Relaxed structures from a DFT study of Zn on Ag's site at the intrinsic stacking fault on (111) in Ag (Fm-3m)

They can include metastable forms, forms that only their symmetry keeps from distorting, and reference structures, such as a clean host or a free molecule. Many lattices were held, and may come from another functional. Learned potentials proposed many of the starting structures, and made any amorphous part.

A periodic cell with the fault and a point defect at one site (131 Ag and 1 Zn atoms), relaxed in r2SCAN:
132
Lattice="8.7106 -5.0291 0 0 10.0582 0 0 0 26.1051" pbc="T T T"
Ag 5.808 -3.353 2.361
Ag 1.452 -0.838 2.361
Ag 4.355 -0.838 2.361
Ag 7.26 -0.839 2.361
Ag 0 1.676 2.361
Ag 2.903 1.676 2.361
Ag 5.806 1.676 2.361
Ag 1.452 4.191 2.361
Ag 4.355 4.19 2.361
Ag 7.259 4.191 2.361
Ag 0 6.706 2.361
Ag 2.903 6.706 2.361
Ag 7.26 -4.191 4.735
Ag 2.903 -1.675 4.735
Ag 5.808 -1.677 4.733
Ag 1.452 0.838 4.735
Ag 4.354 0.838 4.735
Ag 7.259 0.838 4.731
Ag 0.001 3.352 4.735
Ag 2.903 3.352 4.735
Ag 5.806 3.352 4.733
Ag 1.452 5.869 4.733
Ag 4.355 5.867 4.731
Ag 0 8.383 4.735
Ag 4.357 -2.516 7.102
Ag 7.263 -2.517 7.111
Ag 0.002 0.001 7.112
Ag 2.902 0.001 7.112
Ag 5.809 -0.001 7.102
Ag 1.452 2.513 7.112
Ag 4.352 2.512 7.111
Ag 7.257 2.514 7.102
Ag 0 5.031 7.102
Ag 2.904 5.031 7.102
Ag 5.805 5.028 7.102
Ag 1.452 7.548 7.111
Ag 1.452 -0.822 9.502
Ag 4.363 -0.842 9.471
Ag 7.264 -0.84 9.477
Ag 0.014 1.668 9.502
Ag 2.889 1.668 9.502
Ag 5.802 1.673 9.477
Ag 8.71 1.682 9.477
Ag 1.452 4.2 9.471
Ag 4.35 4.189 9.477
Ag 7.251 4.187 9.471
Ag 2.904 6.711 9.477
Ag 5.812 6.702 9.477
Ag 7.259 0.838 11.85
Ag 4.355 5.867 11.85
Ag 7.286 -4.195 11.85
Ag 2.894 -1.651 11.85
Ag 5.811 -1.679 11.85
Zn 1.452 0.838 11.852
Ag 4.328 0.834 11.85
Ag 0.017 3.332 11.85
Ag 2.886 3.332 11.85
Ag 5.803 3.35 11.85
Ag 1.452 5.872 11.85
Ag 0.01 8.407 11.85
Ag 5.811 -3.355 14.227
Ag 1.452 -0.823 14.204
Ag 4.361 -0.842 14.234
Ag 7.263 -0.84 14.227
Ag 0.013 1.669 14.204
Ag 2.891 1.669 14.204
Ag 5.803 1.674 14.227
Ag 1.452 4.198 14.234
Ag 4.351 4.189 14.227
Ag 7.253 4.187 14.234
Ag 0 6.71 14.227
Ag 2.904 6.71 14.227
Ag 7.262 -4.19 16.6
Ag 2.901 -1.674 16.6
Ag 5.808 -1.677 16.605
Ag 1.452 0.838 16.599
Ag 4.352 0.839 16.6
Ag 7.259 0.838 16.604
Ag 0 3.349 16.6
Ag 2.903 3.349 16.6
Ag 5.806 3.352 16.605
Ag 1.452 5.869 16.605
Ag 4.355 5.867 16.604
Ag 0.003 8.384 16.6
Ag 4.354 -2.514 18.975
Ag 7.259 -2.515 18.975
Ag 0 0 18.975
Ag 2.903 0 18.975
Ag 5.806 0.001 18.975
Ag 1.452 2.514 18.975
Ag 4.355 2.514 18.975
Ag 7.26 2.515 18.975
Ag 0 5.028 18.975
Ag 2.904 5.028 18.975
Ag 5.808 5.03 18.975
Ag 1.452 7.544 18.975
Ag 5.807 -3.353 21.348
Ag 1.452 -0.838 21.348
Ag 4.355 -0.838 21.348
Ag 7.259 -0.838 21.348
Ag 0 1.676 21.348
Ag 2.903 1.676 21.348
Ag 5.807 1.677 21.348
Ag 1.452 4.19 21.348
Ag 4.355 4.191 21.348
Ag 7.259 4.191 21.348
Ag 0 6.705 21.348
Ag 2.903 6.705 21.348
Ag 7.259 -4.191 23.72
Ag 2.904 -1.676 23.72
Ag 5.807 -1.676 23.72
Ag 1.452 0.838 23.72
Ag 4.355 0.838 23.72
Ag 7.259 0.838 23.72
Ag 0 3.353 23.72
Ag 2.903 3.353 23.72
Ag 5.807 3.353 23.72
Ag 1.452 5.867 23.72
Ag 4.355 5.867 23.72
Ag 0 8.382 23.72
Ag 4.355 -2.514 26.093
Ag 7.259 -2.515 26.093
Ag 0 0 26.093
Ag 2.903 0 26.093
Ag 5.807 0 26.093
Ag 1.452 2.514 26.093
Ag 4.355 2.514 26.093
Ag 7.259 2.515 26.093
Ag 0 5.029 26.093
Ag 2.903 5.029 26.093
Ag 5.807 5.029 26.093
Ag 1.452 7.544 26.093

A periodic cell with the fault and a point defect at one site (131 Ag and 1 Zn atoms), relaxed in r2SCAN:
132
Lattice="8.7106 -5.0291 0 0 10.0582 0 0 0 26.1051" pbc="T T T"
Ag 5.807 -3.353 2.361
Ag 1.452 -0.837 2.364
Ag 4.355 -0.837 2.364
Ag 7.26 -0.839 2.363
Ag 0.001 1.676 2.364
Ag 2.904 1.676 2.363
Ag 5.806 1.676 2.364
Ag 1.452 4.19 2.364
Ag 4.355 4.19 2.364
Ag 7.258 4.19 2.363
Ag 0 6.705 2.361
Ag 2.904 6.707 2.363
Ag 2.904 -1.672 4.74
Ag 5.809 -1.677 4.733
Ag 1.454 0.839 4.74
Ag 4.354 0.839 4.74
Ag 7.26 0.837 4.733
Ag 0.004 3.35 4.74
Ag 2.904 3.351 4.74
Ag 5.803 3.35 4.74
Ag 8.709 3.352 4.733
Ag 1.452 5.869 4.733
Ag 4.355 5.869 4.733
Ag 7.257 5.866 4.733
Ag 4.355 -2.509 7.107
Ag 7.264 -2.517 7.107
Ag 2.904 0.017 7.129
Ag 5.812 -0.003 7.1
Ag 1.467 2.506 7.129
Ag 4.34 2.506 7.129
Ag 7.254 2.512 7.107
Ag 0.005 5.026 7.107
Ag 2.904 5.035 7.1
Ag 5.802 5.026 7.107
Ag 8.705 5.026 7.1
Ag 1.452 7.549 7.107
Ag 5.807 -3.353 9.474
Ag 1.465 -0.814 9.475
Ag 4.342 -0.814 9.475
Ag 7.259 -0.838 9.475
Ag 0.027 1.676 9.475
Zn 2.904 1.676 9.475
Ag 5.78 1.676 9.475
Ag 1.466 4.167 9.475
Ag 4.342 4.167 9.475
Ag 7.259 4.191 9.475
Ag 0 6.705 9.474
Ag 2.904 6.706 9.475
Ag 7.263 -4.189 11.846
Ag 5.803 -1.673 11.846
Ag 1.466 0.846 11.825
Ag 4.341 0.846 11.825
Ag 7.254 0.84 11.846
Ag 2.904 3.336 11.825
Ag 1.452 5.862 11.846
Ag 4.355 5.862 11.846
Ag 0.004 8.385 11.846
Ag 8.706 -1.674 11.853
Ag 5.811 3.355 11.853
Ag 2.904 8.377 11.853
Ag 5.807 -3.353 14.226
Ag 1.452 -0.835 14.224
Ag 4.355 -0.835 14.224
Ag 7.258 -0.838 14.228
Ag 0.003 1.675 14.224
Ag 2.904 1.676 14.224
Ag 5.804 1.675 14.224
Ag 1.454 4.189 14.224
Ag 4.353 4.189 14.224
Ag 7.26 4.191 14.228
Ag 0 6.705 14.226
Ag 2.904 6.705 14.228
Ag 7.259 -4.19 16.602
Ag 2.904 -1.676 16.601
Ag 5.806 -1.676 16.602
Ag 1.452 0.838 16.602
Ag 4.355 0.838 16.602
Ag 7.258 0.839 16.602
Ag 0 3.353 16.601
Ag 2.904 3.352 16.602
Ag 5.807 3.353 16.601
Ag 1.451 5.867 16.602
Ag 4.356 5.867 16.602
Ag 0.001 8.382 16.602
Ag 4.355 -2.514 18.975
Ag 7.259 -2.514 18.975
Ag 0 0 18.975
Ag 2.904 0 18.975
Ag 5.807 0 18.975
Ag 1.452 2.515 18.975
Ag 4.355 2.515 18.975
Ag 7.259 2.515 18.975
Ag 0 5.029 18.975
Ag 2.904 5.029 18.975
Ag 5.807 5.029 18.975
Ag 1.452 7.544 18.975
Ag 5.807 -3.353 21.348
Ag 1.452 -0.838 21.349
Ag 4.355 -0.838 21.349
Ag 7.259 -0.838 21.348
Ag 0 1.676 21.349
Ag 2.904 1.676 21.348
Ag 5.807 1.676 21.349
Ag 1.452 4.191 21.349
Ag 4.355 4.191 21.349
Ag 7.259 4.191 21.348
Ag 0 6.705 21.348
Ag 2.904 6.705 21.348
Ag 7.259 -4.191 23.722
Ag 2.904 -1.676 23.721
Ag 5.807 -1.676 23.722
Ag 1.452 0.838 23.722
Ag 4.355 0.838 23.722
Ag 7.259 0.838 23.722
Ag 0 3.353 23.721
Ag 2.904 3.352 23.722
Ag 5.807 3.353 23.721
Ag 1.452 5.867 23.722
Ag 4.355 5.867 23.722
Ag 0 8.382 23.722
Ag 4.355 -2.514 26.095
Ag 7.26 -2.515 26.095
Ag 0 0 26.095
Ag 2.904 0 26.095
Ag 5.807 0 26.095
Ag 1.452 2.515 26.095
Ag 4.355 2.515 26.095
Ag 7.258 2.514 26.095
Ag 0 5.029 26.095
Ag 2.904 5.029 26.095
Ag 5.807 5.029 26.095
Ag 1.452 7.544 26.095

A periodic cell with the fault and a point defect at one site (131 Ag and 1 Zn atoms), relaxed in r2SCAN:
132
Lattice="8.7106 -5.0291 0 0 10.0582 0 0 0 26.1051" pbc="T T T"
Ag 5.811 -3.355 2.368
Ag 1.45 -0.837 2.368
Ag 4.357 -0.839 2.362
Ag 7.259 -0.836 2.362
Ag 0 1.674 2.368
Ag 2.9 1.674 2.368
Ag 5.806 1.675 2.362
Ag 1.452 4.193 2.362
Ag 4.354 4.19 2.362
Ag 7.261 4.192 2.368
Ag 0 6.71 2.368
Ag 2.905 6.704 2.362
Ag 2.909 -1.679 4.729
Ag 5.812 -1.679 4.736
Ag 4.35 0.835 4.736
Ag 7.259 0.844 4.736
Ag 2.898 3.35 4.736
Ag 5.802 3.35 4.729
Ag 0 3.359 4.729
Ag 1.452 5.873 4.736
Ag 4.36 5.864 4.736
Ag 7.274 -4.2 4.757
Ag 1.437 0.83 4.757
Ag 0 8.399 4.757
Ag 4.355 -2.515 7.103
Ag 7.273 -2.538 7.103
Zn 0 0 7.102
Ag 2.876 0 7.103
Ag 5.807 0 7.103
Ag 1.438 2.491 7.103
Ag 4.355 2.515 7.103
Ag 7.273 2.538 7.103
Ag 0 5.029 7.103
Ag 2.904 5.029 7.103
Ag 5.834 5.029 7.103
Ag 1.438 7.567 7.103
Ag 1.437 -0.83 9.449
Ag 0 1.659 9.449
Ag 7.274 4.199 9.449
Ag 5.802 -3.35 9.477
Ag 4.35 -0.835 9.47
Ag 7.259 -0.844 9.47
Ag 2.909 1.679 9.477
Ag 5.812 1.679 9.47
Ag 1.452 4.185 9.47
Ag 4.36 4.194 9.47
Ag 0 6.699 9.477
Ag 2.899 6.708 9.47
Ag 7.261 -4.192 11.842
Ag 2.9 -1.674 11.842
Ag 5.806 -1.675 11.848
Ag 1.45 0.837 11.842
Ag 4.357 0.839 11.848
Ag 7.259 0.836 11.848
Ag 0 3.348 11.842
Ag 2.905 3.354 11.848
Ag 5.811 3.355 11.842
Ag 1.452 5.866 11.848
Ag 4.354 5.868 11.848
Ag 0 8.384 11.842
Ag 5.808 -3.353 14.226
Ag 1.452 -0.838 14.226
Ag 4.355 -0.838 14.227
Ag 7.259 -0.839 14.227
Ag 0 1.676 14.226
Ag 2.903 1.676 14.226
Ag 5.807 1.677 14.227
Ag 1.451 4.19 14.227
Ag 4.356 4.191 14.227
Ag 7.259 4.191 14.226
Ag 0 6.706 14.226
Ag 2.903 6.706 14.227
Ag 7.259 -4.191 16.603
Ag 2.903 -1.676 16.603
Ag 5.807 -1.677 16.604
Ag 1.452 0.838 16.603
Ag 4.355 0.838 16.604
Ag 7.259 0.838 16.604
Ag 0 3.352 16.603
Ag 2.904 3.352 16.604
Ag 5.807 3.353 16.603
Ag 1.451 5.867 16.604
Ag 4.356 5.867 16.604
Ag 0 8.382 16.603
Ag 4.355 -2.515 18.977
Ag 7.259 -2.515 18.977
Ag 0 0 18.976
Ag 2.903 0 18.977
Ag 5.807 0 18.976
Ag 1.451 2.514 18.977
Ag 4.355 2.515 18.977
Ag 7.259 2.515 18.977
Ag 0 5.029 18.977
Ag 2.904 5.029 18.976
Ag 5.807 5.029 18.977
Ag 1.452 7.544 18.977
Ag 5.807 -3.353 21.35
Ag 2.903 1.676 21.35
Ag 0 6.706 21.35
Ag 1.451 -0.838 21.35
Ag 4.355 -0.838 21.35
Ag 7.259 -0.838 21.35
Ag 0 1.676 21.35
Ag 5.807 1.676 21.35
Ag 1.452 4.191 21.35
Ag 4.355 4.191 21.35
Ag 7.259 4.191 21.35
Ag 2.903 6.705 21.35
Ag 7.259 -4.191 23.724
Ag 2.903 -1.676 23.723
Ag 5.808 -1.677 23.723
Ag 1.452 0.838 23.724
Ag 4.355 0.838 23.723
Ag 7.259 0.839 23.723
Ag 0 3.353 23.723
Ag 2.903 3.352 23.723
Ag 5.807 3.353 23.723
Ag 1.452 5.868 23.723
Ag 4.356 5.867 23.723
Ag 0 8.382 23.724
Ag 4.356 -2.515 26.096
Ag 7.259 -2.515 26.098
Ag 0 0 26.096
Ag 2.903 0 26.098
Ag 5.807 0 26.094
Ag 1.451 2.514 26.098
Ag 4.354 2.514 26.096
Ag 7.259 2.515 26.098
Ag 0 5.03 26.096
Ag 2.904 5.029 26.094
Ag 5.808 5.029 26.098
Ag 1.452 7.544 26.098

A periodic cell with the fault and a point defect at one site (131 Ag and 1 Zn atoms), relaxed in r2SCAN:
132
Lattice="8.7106 -5.0291 0 0 10.0582 0 0 0 26.1051" pbc="T T T"
Ag 2.904 0.017 0.014
Ag 1.467 2.506 0.014
Ag 4.34 2.506 0.014
Ag 5.807 -3.353 2.36
Ag 1.466 -0.814 2.36
Ag 4.342 -0.814 2.36
Ag 7.259 -0.838 2.36
Ag 0.028 1.676 2.36
Zn 2.904 1.676 2.36
Ag 5.779 1.676 2.36
Ag 1.466 4.167 2.36
Ag 4.341 4.167 2.36
Ag 7.259 4.191 2.36
Ag 0 6.705 2.36
Ag 2.904 6.705 2.36
Ag 7.264 -4.188 4.727
Ag 5.802 -1.673 4.727
Ag 8.705 -1.673 4.734
Ag 1.467 0.847 4.705
Ag 4.34 0.847 4.705
Ag 7.254 0.841 4.727
Ag 2.904 3.335 4.705
Ag 5.813 3.356 4.734
Ag 1.452 5.861 4.727
Ag 4.355 5.861 4.727
Ag 0.005 8.385 4.727
Ag 2.904 8.375 4.734
Ag 7.257 -2.514 7.101
Ag 0.004 0.002 7.095
Ag 2.904 0.002 7.095
Ag 5.803 0.002 7.095
Ag 8.709 0.001 7.101
Ag 1.453 2.514 7.095
Ag 4.354 2.514 7.095
Ag 7.26 2.515 7.101
Ag 2.904 5.025 7.095
Ag 5.809 5.03 7.101
Ag 1.452 7.542 7.101
Ag 4.355 7.542 7.101
Ag 5.807 -3.353 9.473
Ag 1.452 -0.838 9.47
Ag 4.355 -0.838 9.47
Ag 7.258 -0.838 9.471
Ag 0.001 1.677 9.47
Ag 2.904 1.676 9.471
Ag 5.806 1.677 9.47
Ag 1.452 4.19 9.47
Ag 4.355 4.19 9.47
Ag 7.26 4.191 9.471
Ag 0 6.705 9.473
Ag 2.904 6.704 9.471
Ag 7.26 -4.191 11.848
Ag 2.904 -1.676 11.848
Ag 5.807 -1.676 11.848
Ag 1.452 0.838 11.847
Ag 4.355 0.838 11.847
Ag 7.258 0.838 11.848
Ag 0 3.353 11.848
Ag 2.904 3.353 11.847
Ag 5.807 3.353 11.848
Ag 1.452 5.866 11.848
Ag 4.355 5.866 11.848
Ag 0.001 8.382 11.848
Ag 5.807 -3.353 14.229
Ag 1.452 -0.838 14.23
Ag 4.355 -0.838 14.23
Ag 7.259 -0.838 14.229
Ag 0 1.676 14.23
Ag 2.904 1.676 14.228
Ag 5.807 1.676 14.23
Ag 1.452 4.191 14.23
Ag 4.355 4.191 14.23
Ag 7.259 4.191 14.229
Ag 0 6.705 14.229
Ag 2.904 6.706 14.229
Ag 7.259 -4.191 16.606
Ag 2.904 -1.676 16.606
Ag 5.807 -1.676 16.606
Ag 1.452 0.838 16.607
Ag 4.355 0.838 16.607
Ag 7.259 0.838 16.606
Ag 0 3.353 16.606
Ag 2.904 3.352 16.607
Ag 5.807 3.353 16.606
Ag 1.452 5.867 16.606
Ag 4.355 5.867 16.606
Ag 0 8.382 16.606
Ag 4.355 -2.514 18.979
Ag 7.26 -2.515 18.979
Ag 0 0 18.98
Ag 2.904 0 18.98
Ag 5.807 0 18.98
Ag 1.452 2.515 18.98
Ag 4.355 2.515 18.98
Ag 7.258 2.514 18.979
Ag 0 5.029 18.979
Ag 2.904 5.029 18.98
Ag 5.807 5.029 18.979
Ag 1.452 7.544 18.979
Ag 5.807 -3.353 21.351
Ag 1.452 -0.838 21.354
Ag 4.355 -0.837 21.354
Ag 7.26 -0.839 21.353
Ag 0.001 1.676 21.354
Ag 2.904 1.676 21.353
Ag 5.806 1.676 21.354
Ag 1.452 4.19 21.354
Ag 4.355 4.19 21.354
Ag 7.258 4.19 21.353
Ag 0 6.705 21.351
Ag 2.904 6.707 21.353
Ag 2.904 -1.672 23.729
Ag 5.809 -1.677 23.723
Ag 1.454 0.839 23.729
Ag 4.354 0.839 23.729
Ag 7.26 0.837 23.723
Ag 0.004 3.35 23.729
Ag 2.904 3.351 23.729
Ag 5.803 3.35 23.729
Ag 8.709 3.352 23.723
Ag 1.452 5.869 23.723
Ag 4.355 5.869 23.723
Ag 7.257 5.866 23.723
Ag 4.355 -2.509 26.097
Ag 7.264 -2.518 26.097
Ag 5.813 -0.003 26.09
Ag 7.254 2.512 26.097
Ag 0.005 5.026 26.097
Ag 2.904 5.035 26.09
Ag 5.802 5.026 26.097
Ag 8.705 5.026 26.09
Ag 1.452 7.55 26.097

A periodic cell with the fault and a point defect at one site (131 Ag and 1 Zn atoms), relaxed in r2SCAN:
132
Lattice="8.7106 -5.0291 0 0 10.0582 0 0 0 26.1051" pbc="T T T"
Ag 1.437 -0.83 2.331
Ag 0 1.659 2.331
Ag 7.274 4.2 2.331
Ag 5.8 -3.349 2.361
Ag 4.35 -0.834 2.354
Ag 7.258 -0.845 2.354
Ag 2.911 1.68 2.361
Ag 5.814 1.679 2.354
Ag 1.453 4.184 2.354
Ag 4.361 4.195 2.354
Ag 0 6.697 2.361
Ag 2.897 6.708 2.354
Ag 7.26 -4.192 4.719
Ag 2.899 -1.674 4.72
Ag 5.805 -1.675 4.728
Ag 1.451 0.837 4.719
Ag 4.358 0.84 4.728
Ag 7.259 0.835 4.728
Ag 0 3.347 4.72
Ag 2.906 3.354 4.728
Ag 5.812 3.355 4.72
Ag 1.452 5.864 4.728
Ag 4.353 5.869 4.728
Ag 0 8.383 4.719
Ag 4.353 -2.513 7.098
Ag 7.259 -2.516 7.095
Ag 0 0 7.096
Ag 2.903 0.001 7.095
Ag 5.807 0 7.101
Ag 1.452 2.513 7.095
Ag 4.357 2.516 7.098
Ag 7.26 2.515 7.095
Ag 0 5.027 7.098
Ag 2.904 5.029 7.101
Ag 5.808 5.03 7.095
Ag 1.451 7.544 7.095
Ag 5.807 -3.353 9.47
Ag 1.452 -0.838 9.47
Ag 4.354 -0.838 9.472
Ag 7.259 -0.839 9.472
Ag 0 1.676 9.47
Ag 2.904 1.676 9.47
Ag 5.808 1.677 9.472
Ag 1.452 4.19 9.472
Ag 4.357 4.191 9.472
Ag 7.259 4.191 9.47
Ag 0 6.705 9.47
Ag 2.903 6.706 9.472
Ag 7.259 -4.191 11.848
Ag 2.903 -1.676 11.85
Ag 5.807 -1.676 11.849
Ag 1.451 0.838 11.848
Ag 4.355 0.839 11.849
Ag 7.259 0.838 11.849
Ag 0 3.352 11.85
Ag 2.904 3.353 11.849
Ag 5.808 3.353 11.85
Ag 1.452 5.867 11.849
Ag 4.355 5.868 11.849
Ag 0 8.382 11.848
Ag 5.808 -3.353 14.231
Ag 1.451 -0.838 14.233
Ag 4.355 -0.839 14.232
Ag 7.259 -0.838 14.232
Ag 0 1.676 14.233
Ag 2.903 1.676 14.231
Ag 5.807 1.676 14.232
Ag 1.452 4.191 14.232
Ag 4.355 4.191 14.232
Ag 7.259 4.191 14.233
Ag 0 6.707 14.231
Ag 2.904 6.706 14.232
Ag 7.259 -4.191 16.611
Ag 2.904 -1.676 16.61
Ag 5.808 -1.677 16.609
Ag 1.452 0.838 16.611
Ag 4.354 0.838 16.609
Ag 7.259 0.839 16.609
Ag 0 3.353 16.61
Ag 2.903 3.352 16.609
Ag 5.807 3.353 16.61
Ag 1.452 5.869 16.609
Ag 4.357 5.867 16.609
Ag 0 8.382 16.611
Ag 4.357 -2.516 18.983
Ag 7.26 -2.515 18.985
Ag 0 0 18.985
Ag 2.903 -0.001 18.985
Ag 5.807 0 18.979
Ag 1.451 2.514 18.985
Ag 4.353 2.513 18.983
Ag 7.259 2.516 18.985
Ag 0 5.031 18.983
Ag 2.904 5.029 18.979
Ag 5.808 5.029 18.985
Ag 1.452 7.545 18.985
Ag 5.812 -3.355 21.361
Ag 1.451 -0.837 21.361
Ag 4.358 -0.84 21.352
Ag 7.259 -0.835 21.352
Ag 0 1.675 21.361
Ag 2.899 1.674 21.361
Ag 5.805 1.675 21.352
Ag 1.452 4.194 21.352
Ag 4.353 4.189 21.352
Ag 7.26 4.192 21.361
Ag 0 6.711 21.361
Ag 2.906 6.704 21.352
Ag 7.274 -4.2 23.749
Ag 2.911 -1.68 23.719
Ag 5.814 -1.679 23.727
Ag 1.437 0.83 23.749
Ag 4.35 0.834 23.727
Ag 7.258 0.845 23.727
Ag 2.897 3.35 23.727
Ag 5.8 3.349 23.719
Ag 0 3.361 23.719
Ag 1.453 5.874 23.727
Ag 4.361 5.863 23.727
Ag 0 8.399 23.749
Ag 4.355 -2.515 26.093
Ag 7.272 -2.537 26.093
Zn 0 0 26.093
Ag 2.878 0 26.093
Ag 5.807 0 26.093
Ag 1.439 2.492 26.093
Ag 4.355 2.515 26.093
Ag 7.272 2.537 26.093
Ag 0 5.029 26.093
Ag 2.904 5.029 26.093
Ag 5.833 5.029 26.093
Ag 1.439 7.566 26.093
